Relaxed surfaces of Sb2Te3 (R-3m)

Miller indices refer to the conventional cell with roughly a = 4.3 Å, c = 30.5 Å. A slab's termination, or an adsorbate's site, needn't be the most stable one. Unless it was free, the lattice is the bulk crystal's, which may come from another functional.

A (0001) slab (Sb2Te3), relaxed in r2SCAN+rVV10:
5
Lattice="4.2874 0 0 -2.1437 3.713 0 0 0 21.6234" pbc="T T F"
Te 0 0 7.141
Sb 2.144 1.238 8.832
Te 0 2.475 10.812
Sb 0 0 12.792
Te 2.144 1.238 14.482
